Relaxed structures from a DFT study of N on O's site in HfZrO4 (P21)

They can include metastable forms and reference structures, such as a clean host or a free molecule. Learned potentials proposed many of the starting structures, and made any amorphous part.

A periodic cell (Hf16NO63Zr16, charge +4, atomic moments summing to 0.8 μB), relaxed in r2SCAN:
96
Lattice="-0.0046 0 10.5321 10.0993 0 5.2652 -0.0023 10.1551 5.266" pbc="T T T"
Zr 1.074 2.724 2.577
O 2.864 3.27 3.365
O 0.21 1.291 3.862
O 5.358 1.288 3.946
O 0.175 6.345 3.864
O 0.171 3.855 4.078
O 2.831 0.782 4.417
O 2.823 5.909 4.541
O 8.085 0.642 4.665
Hf 3.89 2.558 5.114
Hf 1.188 0.02 5.447
Hf 1.173 5.131 5.444
Hf 6.299 0.014 5.457
O 7.218 3.235 5.984
O 2.231 3.356 5.996
O 2.286 8.758 5.969
O 4.869 6.307 6.433
O 4.853 1.25 6.454
O 9.966 1.351 6.569
O 4.865 3.781 6.692
O 2.195 5.928 7.143
O 2.19 0.745 7.23
O 7.182 0.686 7.233
O 7.212 5.79 7.156
Zr 1.175 2.595 7.7
Zr 6.242 7.577 7.706
Zr 6.205 2.523 7.777
Zr 1.122 7.604 7.846
Zr 3.847 5.067 8.041
Zr 8.89 0.022 8.133
Zr 8.887 5.117 8.056
Zr 4.071 10.118 8.19
O 7.935 3.247 8.607
O 7.906 8.311 8.583
O 2.867 8.38 8.585
O 2.851 3.227 8.697
O 0.156 1.303 9.062
O 5.198 6.341 9.097
O 0.175 6.355 9.142
O 5.014 1.254 9.181
O 0.18 3.823 9.328
O 5.248 3.816 9.338
O 5.271 8.882 9.328
O 0.192 8.912 9.366
O 7.85 0.783 9.838
O 2.822 5.826 9.811
O 7.869 5.815 9.815
Hf 3.864 7.587 10.345
Hf 8.858 7.552 10.338
O 2.721 0.6 10.419
Hf 8.89 2.57 10.38
Hf 3.902 2.655 10.447
Hf 0.672 0.029 10.548
Hf 6.192 0.019 10.711
Hf 1.162 5.07 10.695
Hf 6.196 5.1 10.692
O 7.22 3.29 11.249
O 7.248 8.338 11.226
O 2.158 3.227 11.31
O 2.258 8.413 11.262
O 9.905 1.283 11.705
O 4.84 6.362 11.726
O 9.914 6.39 11.747
O 4.805 1.305 11.817
O 4.836 3.847 11.922
O 9.902 3.845 11.918
O 4.91 8.879 11.897
O 9.911 8.913 11.925
O 2.144 5.776 12.44
O 7.202 5.775 12.44
O 7.155 0.731 12.475
Zr 6.215 2.596 13.007
Zr 1.192 7.603 12.984
Zr 6.288 7.614 12.979
Zr 3.916 10.069 13.195
Zr 3.838 5.099 13.331
Zr 8.897 5.089 13.332
O 7.919 3.248 13.913
O 7.983 8.314 13.87
O 2.878 8.367 13.929
O 5.241 6.354 14.385
O 0.106 8.822 14.532
O 5.295 8.89 14.549
O 5.206 3.824 14.592
O 7.893 5.817 15.099
Hf 4.022 7.558 15.549
Hf 8.892 2.599 15.633
Hf 8.909 7.62 15.656
Hf 6.239 5.036 15.964
O 7.268 8.424 16.497
N 2.7 10.007 16.847
O 9.916 6.368 16.991
O 9.868 3.864 17.192
O 4.889 8.853 17.164
O 9.948 8.898 17.192
Zr 8.848 10.135 18.493

A periodic cell (Hf16NO63Zr16, charge +4, atomic moments summing to 0.8 μB), relaxed in r2SCAN:
96
Lattice="-0.0046 0 10.5321 10.0993 0 5.2652 -0.0023 10.1551 5.266" pbc="T T T"
Zr 1.054 2.624 2.782
O 2.8 3.413 3.427
O 0.128 6.296 3.823
O 5.262 1.275 3.879
O 0.125 1.266 3.953
O 0.126 3.821 4.18
O 2.698 0.881 4.299
O 2.763 5.954 4.529
O 7.99 0.715 4.625
Hf 3.879 2.582 5.091
Hf 1.163 5.114 5.469
O 7.338 3.334 5.989
O 2.133 8.445 6.027
O 2.245 3.344 6.059
O 4.861 1.264 6.398
O 4.807 6.35 6.455
O 10 1.25 6.598
O 4.874 3.798 6.651
O 7.186 0.7 7.181
O 2.223 0.771 7.185
O 2.149 5.834 7.2
O 7.17 5.787 7.181
Zr 6.281 2.558 7.673
Zr 1.151 7.63 7.748
Zr 6.207 7.592 7.729
Zr 1.187 2.565 7.752
Zr 3.849 5.089 8.034
Zr 8.866 5.057 8.036
Zr 8.861 0.025 8.115
Zr 3.997 10.119 8.132
O 8.014 3.173 8.58
O 7.855 8.347 8.615
O 2.842 8.412 8.626
O 2.869 3.248 8.825
O 5.157 1.288 9.095
O 0.134 6.365 9.133
O 5.166 6.364 9.128
O 0.238 1.22 9.159
O 5.373 3.861 9.248
O 0.175 8.909 9.332
O 5.204 8.909 9.327
O 0.222 3.804 9.396
O 2.801 5.831 9.816
O 7.846 5.783 9.787
O 7.852 0.761 9.854
O 2.855 0.681 10.253
Hf 4.163 2.62 10.286
Hf 8.814 7.519 10.34
Hf 3.831 7.597 10.354
Hf 8.854 2.538 10.456
Hf 1.052 5.237 10.639
Hf 6.182 5.145 10.719
Hf 1.153 10.149 10.734
Hf 6.27 10.144 10.687
O 7.187 8.306 11.222
O 7.193 3.327 11.256
O 2.213 8.4 11.262
N 2.567 1.001 11.556
O 2.43 2.344 11.611
O 4.952 1.299 11.738
O 9.882 6.344 11.728
O 9.922 1.278 11.773
O 4.82 6.387 11.756
O 4.783 3.856 11.878
O 4.868 8.89 11.918
O 9.806 8.865 11.93
O 0.031 3.828 11.967
O 9.911 3.804 11.991
O 2.138 5.771 12.38
O 7.224 0.749 12.473
O 7.188 5.794 12.451
Zr 6.236 2.582 13.016
Zr 1.16 7.584 13.012
Zr 6.223 7.621 13.027
Zr 3.924 10.1 13.205
Zr 8.873 5.069 13.333
Zr 3.834 5.153 13.357
O 7.968 3.215 13.912
O 7.901 8.366 13.895
O 2.795 8.456 13.923
O 5.19 6.385 14.42
O 5.225 3.829 14.572
O 0.071 8.78 14.557
O 5.201 8.917 14.588
O 7.86 5.853 15.079
Hf 3.828 7.665 15.639
Hf 8.873 7.655 15.625
Hf 8.97 2.516 15.659
Hf 0.85 9.964 15.912
Hf 6.197 5.108 15.956
Hf 6.226 10.125 15.983
O 7.222 8.377 16.52
O 9.831 6.375 16.984
O 4.83 8.888 17.195
O 9.922 8.891 17.204
Zr 8.878 10.151 18.566

A periodic cell (Hf32NO127Zr32, charge +4, atomic moments summing to 0.8 μB), relaxed in r2SCAN:
192
Lattice="10.1016 -10.1551 -0.0009 -10.1016 -10.1551 0.0009 -10.097 0 -10.5312" pbc="T T T"
Hf -13.961 -15.229 -10.373
Hf -9.016 -15.071 -10.422
Hf -19.308 -10.362 -10.416
Hf -13.902 -10.2 -10.356
Hf -8.906 -10.154 -10.367
Hf -3.873 -10.16 -10.379
Hf -8.912 -5.087 -10.373
Hf -13.961 -5.029 -10.337
O -12.938 -11.966 -9.829
O -7.91 -11.984 -9.844
O -2.879 -11.987 -9.845
O -12.953 -6.872 -9.836
O -7.857 -6.855 -9.817
O -2.745 -6.839 -9.806
O -7.92 -1.726 -9.782
O -7.651 -17.964 -9.498
N -17.604 -9.15 -9.53
O -10.336 -13.935 -9.337
O -5.24 -13.936 -9.32
O -15.214 -8.882 -9.34
O -10.27 -8.881 -9.335
O -5.213 -8.872 -9.346
O -10.277 -3.82 -9.34
O -5.229 -3.808 -9.343
O -5.263 -16.479 -9.191
O -0.071 -8.922 -9.216
O -10.047 -16.491 -9.107
O -0.25 -11.466 -9.145
O -15.315 -11.442 -9.138
O -10.263 -11.418 -9.125
O -5.232 -11.401 -9.139
O -10.262 -6.351 -9.123
O -5.181 -6.344 -9.136
O -7.945 -14.581 -8.671
O -12.987 -14.531 -8.611
O -2.868 -14.516 -8.62
O -12.947 -9.462 -8.591
O -2.872 -9.451 -8.626
O -7.918 -9.446 -8.62
O -7.913 -4.348 -8.618
Zr -13.928 -12.721 -8.063
Zr -8.9 -12.686 -8.054
Zr -3.874 -12.671 -8.063
Zr -13.906 -7.605 -8.067
Zr -8.896 -7.612 -8.064
Zr -3.845 -7.608 -8.067
Zr -8.905 -2.57 -8.044
Zr -9.015 -17.697 -7.781
Zr -11.298 -15.225 -7.733
Zr -6.227 -15.171 -7.73
Zr -16.166 -10.214 -7.683
Zr -1.226 -10.162 -7.703
Zr -11.238 -10.145 -7.721
Zr -6.22 -10.135 -7.736
Zr -11.262 -5.081 -7.728
Zr -6.216 -5.085 -7.746
O -7.254 -16.936 -7.163
O -12.236 -11.99 -7.193
O -7.192 -11.989 -7.2
O -2.161 -11.982 -7.18
O -12.223 -6.922 -7.182
O -7.194 -6.903 -7.163
O -2.093 -6.94 -7.205
O -7.2 -1.774 -7.188
O -9.914 -13.977 -6.694
O -4.846 -13.957 -6.665
O -14.938 -8.887 -6.655
O -9.883 -8.887 -6.651
O -4.848 -8.88 -6.684
O -9.911 -3.819 -6.665
O -4.87 -3.797 -6.671
O 0.145 -8.891 -6.613
O -4.851 -16.499 -6.504
O -14.938 -11.406 -6.479
O -4.848 -11.42 -6.471
O 0.21 -11.424 -6.491
O -4.824 -6.341 -6.472
O -9.868 -11.428 -6.449
O -9.879 -6.35 -6.445
O 0.161 -6.326 -6.395
O 2.715 -9.297 -6.286
O -2.185 -14.5 -5.969
O -7.255 -14.438 -5.994
O -2.201 -9.41 -5.962
O -7.257 -4.318 -5.975
O -2.203 -4.339 -5.994
O -12.263 -9.416 -5.942
O -7.232 -9.415 -5.937
Hf -6.201 -17.744 -5.456
Hf -11.263 -12.697 -5.446
Hf -6.208 -12.695 -5.449
Hf -1.16 -12.709 -5.438
Hf -11.239 -7.623 -5.421
Hf -6.2 -7.616 -5.437
Hf -1.198 -7.622 -5.378
Hf -6.227 -2.557 -5.437
Hf -8.891 -15.211 -5.082
Hf -3.862 -15.236 -5.111
Hf -8.902 -10.157 -5.077
Hf -3.852 -10.173 -5.119
Hf 1.178 -10.162 -5.103
Hf -13.933 -10.148 -5.076
Hf -8.916 -5.086 -5.081
Hf -3.886 -5.056 -5.101
O -2.822 -17.03 -4.56
O -2.832 -11.973 -4.564
O 2.223 -11.926 -4.58
O -2.852 -6.853 -4.575
O 2.225 -6.861 -4.579
O -2.833 -1.792 -4.572
O -7.843 -11.915 -4.524
O -7.852 -6.87 -4.483
O -5.225 -13.963 -4.074
O -0.183 -13.965 -4.06
O -5.209 -8.908 -4.095
O -0.177 -8.89 -4.059
O 4.856 -8.879 -4.1
O -5.259 -3.812 -4.064
O -0.174 -3.812 -4.089
O -10.251 -8.882 -4.03
O -5.221 -16.5 -3.888
O -10.26 -11.431 -3.859
O -5.194 -11.448 -3.871
O -0.162 -11.413 -3.887
O 4.881 -11.424 -3.883
O -5.237 -6.359 -3.859
O -0.151 -6.356 -3.854
O -0.149 -16.509 -3.833
O -7.911 -14.505 -3.362
O -2.872 -9.447 -3.361
O 2.219 -9.421 -3.443
O -2.886 -4.373 -3.36
O -2.893 -19.598 -3.33
O -2.883 -14.556 -3.339
O 2.173 -14.516 -3.333
O -7.886 -9.428 -3.233
Zr -3.812 -7.614 -2.853
Zr -3.852 -17.745 -2.806
Zr -8.91 -12.719 -2.812
Zr -3.821 -12.722 -2.793
Zr 1.199 -12.666 -2.818
Zr -8.886 -7.608 -2.772
Zr 1.215 -7.613 -2.796
Zr -3.878 -2.538 -2.809
Zr -6.153 -10.241 -2.577
Zr -6.209 -15.223 -2.472
Zr -1.187 -15.249 -2.47
Zr -11.306 -10.165 -2.5
Zr -1.155 -10.136 -2.476
Zr 3.893 -10.145 -2.481
Zr -6.23 -5.06 -2.474
Zr -1.172 -5.101 -2.5
O -2.107 -6.956 -1.953
O -2.105 -17.109 -1.9
O -2.149 -11.966 -1.923
O 2.899 -11.983 -1.933
O -7.263 -11.894 -1.862
O 2.914 -6.888 -1.924
O -2.198 -1.835 -1.931
O -7.203 -6.928 -1.707
O -4.873 -13.952 -1.4
O 0.183 -13.944 -1.406
O -9.866 -8.943 -1.367
O -4.913 -8.889 -1.43
O 0.208 -8.89 -1.408
O 5.268 -8.883 -1.417
O -4.888 -3.801 -1.4
O 0.171 -3.844 -1.432
O -4.709 -6.303 -1.277
O -4.822 -16.497 -1.212
O -4.855 -11.419 -1.21
O 0.209 -11.415 -1.216
O 5.242 -11.416 -1.211
O 0.217 -6.359 -1.195
O 0.099 -1.367 -1.249
O 0.247 -16.514 -1.14
O -2.193 -14.475 -0.717
O 2.851 -14.522 -0.691
O 7.977 -9.451 -0.661
O -2.19 -9.412 -0.709
O 2.859 -9.401 -0.728
O -2.209 -4.377 -0.729
O 2.834 -4.285 -0.724
O -7.225 -9.482 -0.301
Hf -6.228 -12.69 -0.164
Hf -1.172 -12.657 -0.187
Hf 3.879 -12.681 -0.175
Hf -1.148 -7.615 -0.171
Hf 3.894 -7.616 -0.175
Hf -5.903 -7.55 -0.249
Hf -1.258 -2.637 -0.186
Hf -1.136 -17.806 -0.144

A periodic cell (Hf16NO63Zr16, charge +5), relaxed in HSE06:
96
Lattice="-0.0046 0 10.5321 10.0993 0 5.2652 -0.0023 10.1551 5.266" pbc="T T T"
O 0.101 1.304 1.239
Zr 1.1 2.727 2.555
Zr 4.27 0.195 2.982
O 2.873 3.254 3.368
O 0.231 1.278 3.833
O 0.174 6.373 3.848
O 5.456 1.379 4.023
O 0.169 3.845 4.059
O 2.878 0.754 4.345
O 2.827 5.865 4.525
O 8.05 0.641 4.641
Hf 3.893 2.587 5.169
Hf 1.191 0.02 5.44
Hf 1.163 5.1 5.428
Hf 6.322 0.019 5.551
O 2.201 3.339 5.986
O 7.226 3.274 6.007
O 2.281 8.512 6.094
O 4.874 1.266 6.525
O 4.843 6.349 6.462
O 4.842 3.813 6.704
O 2.22 0.79 7.145
O 2.117 5.901 7.149
N 2.827 9.123 7.071
O 7.314 0.78 7.209
O 7.208 5.83 7.182
Zr 1.169 2.592 7.706
Zr 6.24 7.573 7.731
Zr 6.216 2.576 7.777
Zr 0.83 7.413 7.779
Zr 3.876 0.013 8.074
Zr 8.973 -0.001 8.078
Zr 3.822 5.113 8.063
Zr 8.887 5.122 8.072
O 2.733 8.502 8.163
O 7.905 3.302 8.645
O 7.886 8.36 8.583
O 2.806 3.362 8.675
O 0.139 1.288 9.033
O 0.041 6.263 9.147
O 5.168 6.387 9.121
O 5.194 1.286 9.179
O 5.204 3.848 9.314
O 0.24 8.855 9.306
O 0.155 3.776 9.363
O 5.178 8.921 9.364
O 2.747 6.004 9.746
O 7.928 0.724 9.832
O 7.869 5.868 9.796
O 2.796 0.776 9.944
Hf 8.877 7.638 10.299
Hf 0.995 0.087 10.414
Hf 8.912 2.541 10.366
Hf 3.844 2.595 10.372
Hf 3.951 7.568 10.509
Hf 6.226 0.047 10.686
Hf 1.165 5.064 10.695
Hf 6.228 5.075 10.675
O 2.256 8.425 11.196
O 2.189 3.298 11.331
O 7.25 3.29 11.267
O 7.234 8.332 11.261
O 9.907 1.279 11.717
O 9.806 6.341 11.734
O 4.792 1.335 11.849
O 4.875 6.348 11.757
O 4.854 3.844 11.918
O 9.908 3.821 11.943
O 9.968 8.905 11.854
O 4.908 8.887 12.014
O 2.187 5.838 12.411
O 7.125 0.74 12.487
O 7.175 5.744 12.467
Zr 6.233 2.652 12.982
Zr 1.177 7.617 12.954
Zr 6.304 7.608 13.02
Zr 8.85 0.011 13.248
Zr 3.828 5.05 13.318
Zr 8.809 4.982 13.355
O 8.016 8.332 13.847
O 7.906 3.217 13.948
O 2.824 8.403 13.959
O 5.213 6.348 14.356
O 0.158 8.877 14.493
O 5.191 3.845 14.592
O 5.293 8.893 14.575
O 7.827 5.846 15.089
Hf 4.018 7.528 15.483
Hf 8.902 2.53 15.68
Hf 8.87 7.621 15.667
Hf 6.218 5.042 15.987
O 7.191 8.395 16.507
O 9.918 6.365 16.992
O 9.866 3.842 17.231
O 4.813 8.891 17.219
O 9.927 8.905 17.166

A periodic cell (Hf16NO63Zr16, charge +4, net moment 1 μB), relaxed in HSE06:
96
Lattice="-0.0046 0 10.5321 10.0993 0 5.2652 -0.0023 10.1551 5.266" pbc="T T T"
Zr 0.858 2.683 2.365
N 2.623 1.425 3.237
O 2.852 2.725 3.366
O 0.151 1.28 3.826
O 5.229 1.268 3.942
O 0.182 6.359 3.864
O 0.219 3.845 3.982
O 2.765 0.855 4.453
O 7.942 0.681 4.554
Hf 4.012 2.615 5.318
Hf 1.184 5.108 5.432
Hf 6.261 0.012 5.478
O 7.147 3.192 5.912
O 2.242 3.331 5.954
O 2.294 8.579 6.062
O 10.08 1.257 6.448
O 4.881 6.308 6.431
O 4.867 1.256 6.537
O 4.903 3.816 6.739
O 2.197 0.756 7.096
O 7.233 5.757 7.131
O 2.226 5.917 7.114
O 7.269 0.745 7.182
Zr 1.168 2.542 7.711
Zr 6.31 7.522 7.697
Zr 1.188 7.644 7.723
Zr 6.269 2.539 7.79
Zr 4.168 9.968 8.034
Zr 3.861 5.107 8.069
Zr 8.906 5.148 8.073
O 2.821 3.315 8.638
O 7.964 3.28 8.593
O 7.947 8.279 8.583
O 2.885 8.457 8.634
O 0.13 1.249 9.034
O 5.193 1.27 9.138
O 0.188 6.335 9.081
O 5.214 6.35 9.107
O 0.159 3.787 9.279
O 5.219 3.807 9.334
O 0.185 8.876 9.305
O 5.307 8.873 9.311
O 7.892 0.759 9.813
O 7.882 5.812 9.799
O 2.828 5.864 9.801
O 2.781 0.784 9.851
Hf 3.833 2.547 10.354
Hf 8.897 2.552 10.357
Hf 3.861 7.623 10.357
Hf 8.893 7.595 10.367
Hf 1.154 5.073 10.635
Hf 6.216 5.063 10.688
Hf 1.031 10.099 10.768
O 7.201 3.252 11.237
O 7.241 8.367 11.241
O 2.125 3.226 11.335
O 2.2 8.383 11.252
O 9.844 1.258 11.729
O 4.847 6.362 11.735
O 9.921 6.363 11.738
O 4.767 1.22 11.758
O 9.929 3.809 11.892
O 4.86 8.901 11.939
O 9.938 8.897 11.902
O 4.811 3.804 11.959
O 2.162 5.732 12.439
O 7.21 5.807 12.427
O 7.117 0.696 12.474
Zr 6.175 2.53 12.989
Zr 1.184 7.571 12.972
Zr 6.248 7.644 12.984
Zr 8.909 5.084 13.291
Zr 3.942 5.21 13.255
Zr 8.908 10.121 13.332
Zr 3.846 10.14 13.352
O 7.858 3.265 13.862
O 2.822 8.348 13.914
O 7.923 8.353 13.869
O 5.244 6.383 14.358
O 0.149 8.852 14.528
O 5.085 3.847 14.579
O 5.197 8.886 14.592
O 2.856 5.79 15.014
O 7.909 5.802 15.054
Hf 8.852 2.526 15.539
Hf 3.862 7.59 15.633
Hf 8.914 7.577 15.599
Hf 1.08 10.074 15.77
Hf 6.239 5.058 15.922
Hf 6.23 10.144 15.924
O 7.284 8.363 16.487
O 9.934 6.348 16.982
O 9.731 3.855 17.095
O 4.96 8.8 17.183
O 9.915 8.877 17.194
Zr 8.832 10.133 18.548

A periodic cell (Hf16NO63Zr16, charge +3), relaxed in HSE06:
96
Lattice="-0.0046 0 10.5321 10.0993 0 5.2652 -0.0023 10.1551 5.266" pbc="T T T"
O 0.002 1.254 1.202
Zr 0.935 2.667 2.459
N 2.683 1.471 3.052
O 2.861 2.853 3.332
O 0.128 1.281 3.845
O 5.271 1.272 3.937
O 0.177 6.356 3.854
O 0.188 3.848 4.02
O 2.726 0.851 4.357
O 2.857 5.777 4.496
O 7.965 0.675 4.575
Hf 3.974 2.586 5.252
Hf 1.175 5.104 5.438
Hf 6.264 0.005 5.473
O 7.172 3.207 5.927
O 2.226 3.322 5.954
O 2.262 8.538 6.045
O 4.872 6.315 6.438
O 4.857 1.251 6.506
O 4.881 3.802 6.713
O 2.205 0.759 7.087
O 7.22 5.767 7.148
O 2.211 5.89 7.132
O 7.263 0.745 7.184
Zr 1.169 2.548 7.708
Zr 6.281 7.55 7.702
Zr 1.188 7.637 7.729
Zr 6.25 2.54 7.772
Zr 3.858 5.095 8.066
Zr 8.901 5.129 8.061
Zr 4.131 10.037 8.064
O 2.832 3.296 8.627
O 7.94 3.276 8.598
O 7.934 8.29 8.585
O 2.886 8.425 8.618
O 0.148 1.249 9.043
O 5.189 1.262 9.117
O 0.178 6.336 9.089
O 5.213 6.348 9.108
O 0.167 3.788 9.288
O 5.218 3.806 9.33
O 0.184 8.882 9.301
O 5.288 8.882 9.332
O 7.883 0.752 9.816
O 2.829 5.846 9.805
O 7.884 5.809 9.805
O 2.793 0.764 9.874
Hf 3.833 2.544 10.361
Hf 8.886 2.548 10.36
Hf 3.856 7.619 10.351
Hf 8.892 7.592 10.361
Hf 1.156 5.056 10.658
Hf 6.211 5.067 10.691
Hf 1.056 10.128 10.737
O 7.207 3.264 11.243
O 2.2 8.39 11.243
O 7.237 8.351 11.245
O 2.14 3.238 11.311
O 4.821 1.236 11.737
O 9.859 1.264 11.729
O 4.837 6.353 11.739
O 9.912 6.36 11.738
O 9.921 3.809 11.91
O 9.926 8.892 11.907
O 4.827 3.803 11.954
O 4.864 8.893 11.952
O 2.158 5.739 12.449
O 7.205 5.799 12.437
O 7.148 0.702 12.475
Zr 6.197 2.537 12.992
Zr 1.177 7.582 12.968
Zr 6.238 7.632 12.992
Zr 8.906 5.08 13.304
Zr 3.926 5.168 13.266
Zr 3.847 10.139 13.341
Zr 8.909 10.13 13.329
O 7.882 3.255 13.876
O 2.822 8.348 13.907
O 7.918 8.355 13.87
O 5.228 6.368 14.36
O 0.149 8.854 14.529
O 5.126 3.837 14.582
O 5.198 8.88 14.593
O 7.901 5.806 15.063
Hf 8.885 2.525 15.579
Hf 3.859 7.596 15.634
Hf 8.914 7.587 15.602
Hf 1.075 10.077 15.787
Hf 6.233 5.056 15.934
Hf 6.222 10.14 15.933
O 7.269 8.353 16.491
O 9.926 6.351 16.985
O 9.767 3.842 17.122
O 4.93 8.825 17.19
O 9.914 8.884 17.186
Zr 8.849 10.137 18.554

A periodic cell (Hf16NO63Zr16, charge +2, net moment 1 μB), relaxed in HSE06:
96
Lattice="-0.0046 0 10.5321 10.0993 0 5.2652 -0.0023 10.1551 5.266" pbc="T T T"
O 0.029 1.268 1.225
Zr 1.103 2.707 2.556
N 2.361 0.924 2.883
O 2.837 3.363 3.419
O 0.169 6.359 3.84
O 0.109 1.317 3.886
O 5.204 1.267 3.889
O 0.146 3.856 4.061
O 2.659 0.757 4.219
O 2.832 5.885 4.536
O 7.938 0.707 4.578
Hf 3.922 2.633 5.124
Hf 1.188 5.096 5.433
Hf 6.24 0.007 5.468
O 7.217 3.243 5.949
O 2.198 3.297 5.978
O 2.283 8.544 6.058
O 4.824 1.265 6.446
O 4.87 6.318 6.447
O 4.857 3.803 6.657
O 2.193 0.76 7.07
O 7.257 0.756 7.177
O 2.193 5.848 7.155
O 7.224 5.761 7.156
Zr 1.172 2.554 7.721
Zr 6.233 2.553 7.736
Zr 6.303 7.526 7.717
Zr 1.201 7.627 7.729
Zr 4.143 9.975 8.019
Zr 3.85 0.005 8.057
Zr 8.926 0.008 8.055
Zr 3.858 5.089 8.059
Zr 8.906 5.108 8.063
O 2.844 3.279 8.621
O 7.907 3.277 8.611
O 2.937 8.3 8.597
O 7.936 8.306 8.592
O 0.153 1.251 9.07
O 5.198 1.265 9.095
O 0.186 6.34 9.089
O 5.222 6.334 9.106
O 0.177 3.792 9.319
O 5.222 3.806 9.311
O 0.201 8.896 9.292
O 5.292 8.857 9.348
O 7.892 0.743 9.818
O 2.85 5.804 9.82
O 7.879 5.82 9.807
O 2.799 0.774 9.866
Hf 3.848 2.553 10.362
Hf 8.88 2.555 10.365
Hf 3.856 7.591 10.37
Hf 8.891 7.591 10.37
Hf 1.164 5.063 10.677
Hf 6.205 5.066 10.695
Hf 1.029 10.133 10.765
O 2.192 8.4 11.229
O 7.237 8.362 11.247
O 2.178 3.258 11.309
O 7.204 3.261 11.254
O 4.811 1.217 11.725
O 4.86 6.344 11.733
O 9.929 6.358 11.727
O 9.832 1.27 11.764
O 9.919 3.811 11.934
O 9.932 8.895 11.915
O 4.844 3.795 11.951
O 4.864 8.896 11.956
O 2.162 5.812 12.433
O 7.228 5.802 12.436
O 7.138 0.686 12.478
Zr 6.213 2.541 12.998
Zr 1.18 7.596 12.977
Zr 6.235 7.616 12.992
Zr 8.848 -0.001 13.316
Zr 3.855 5.1 13.316
Zr 8.91 5.07 13.312
O 7.914 3.238 13.879
O 2.815 8.395 13.904
O 7.925 8.364 13.857
O 5.217 6.354 14.369
O 5.231 3.823 14.574
O 0.146 8.866 14.553
O 5.211 8.887 14.575
O 7.905 5.818 15.06
Hf 8.922 2.528 15.627
Hf 3.871 7.611 15.619
Hf 8.918 7.594 15.588
Hf 1.091 10.087 15.813
Hf 6.237 5.072 15.936
Hf 6.238 10.136 15.919
O 7.28 8.343 16.487
O 9.914 6.357 16.983
O 9.844 3.836 17.184
O 4.97 8.797 17.171
O 9.908 8.894 17.195

A periodic cell (Hf16NO63Zr16, charge +1), relaxed in HSE06:
96
Lattice="-0.0046 0 10.5321 10.0993 0 5.2652 -0.0023 10.1551 5.266" pbc="T T T"
Zr 1.198 2.574 2.425
Zr 3.946 0.003 2.799
O 2.857 3.312 3.362
O 0.2 1.265 3.823
O 5.27 1.272 3.848
O 0.171 6.328 3.827
O 0.172 3.814 4.059
O 2.823 0.77 4.447
O 2.844 5.844 4.535
O 7.953 0.719 4.565
Hf 3.877 2.552 5.073
Hf 1.182 0.006 5.426
Hf 1.176 5.077 5.422
O 2.211 3.278 5.994
O 7.235 3.256 5.979
O 2.115 8.278 5.953
O 4.864 1.245 6.412
O 9.844 1.267 6.505
O 4.847 6.337 6.457
O 4.868 3.785 6.684
O 7.163 0.681 7.215
O 2.166 5.771 7.196
O 7.219 5.794 7.174
O 2.209 0.738 7.253
Zr 6.215 2.518 7.74
Zr 1.196 2.559 7.741
Zr 1.198 7.603 7.732
Zr 6.227 7.6 7.712
Zr 8.91 5.063 8.044
Zr 8.892 0.016 8.093
Zr 3.858 5.055 8.053
O 7.919 3.239 8.59
O 7.897 8.326 8.589
O 2.872 8.366 8.595
O 2.873 3.225 8.677
O 0.214 1.241 9.133
O 5.022 1.259 9.109
O 5.217 6.335 9.095
O 0.165 6.355 9.109
O 0.198 3.814 9.324
O 5.266 3.807 9.327
O 0.181 8.899 9.339
O 5.251 8.873 9.31
O 7.867 0.774 9.806
O 2.846 5.838 9.796
O 7.899 5.793 9.799
Hf 3.869 7.598 10.331
Hf 8.877 7.552 10.341
Hf 8.931 2.551 10.358
Hf 3.912 2.636 10.464
O 2.724 0.873 10.649
Hf 1.171 5.111 10.693
Hf 6.23 5.085 10.697
Hf 6.267 10.143 10.669
O 7.262 3.296 11.245
O 7.237 8.327 11.229
O 2.228 3.424 11.296
O 2.238 8.413 11.262
O 4.977 1.313 11.737
O 9.935 1.272 11.727
O 9.907 6.336 11.726
O 4.866 6.351 11.723
O 9.929 3.808 11.943
O 4.896 8.863 11.912
O 4.888 3.83 11.956
O 9.873 8.872 11.975
N 2.359 0.823 12.122
O 7.233 5.798 12.448
O 2.189 5.887 12.437
O 7.251 0.71 12.451
Zr 6.265 2.548 12.996
Zr 1.172 7.629 13.001
Zr 6.257 7.593 13.003
Zr 3.933 10.084 13.187
Zr 3.846 5.101 13.325
Zr 8.929 5.078 13.32
O 7.954 3.246 13.877
O 7.919 8.343 13.884
O 2.817 8.468 13.932
O 5.205 6.356 14.372
O 5.237 3.813 14.582
O 0.113 8.831 14.568
O 5.23 8.889 14.554
O 7.894 5.809 15.077
Hf 8.917 2.554 15.624
Hf 3.841 7.625 15.628
Hf 8.913 7.61 15.624
Hf 6.219 5.07 15.963
Hf 0.941 10.058 15.982
Hf 6.218 10.142 15.954
O 7.23 8.358 16.495
O 9.904 6.358 17.001
O 9.924 3.813 17.195
O 4.85 8.888 17.179
O 9.931 8.889 17.203
Zr 8.908 10.146 18.569
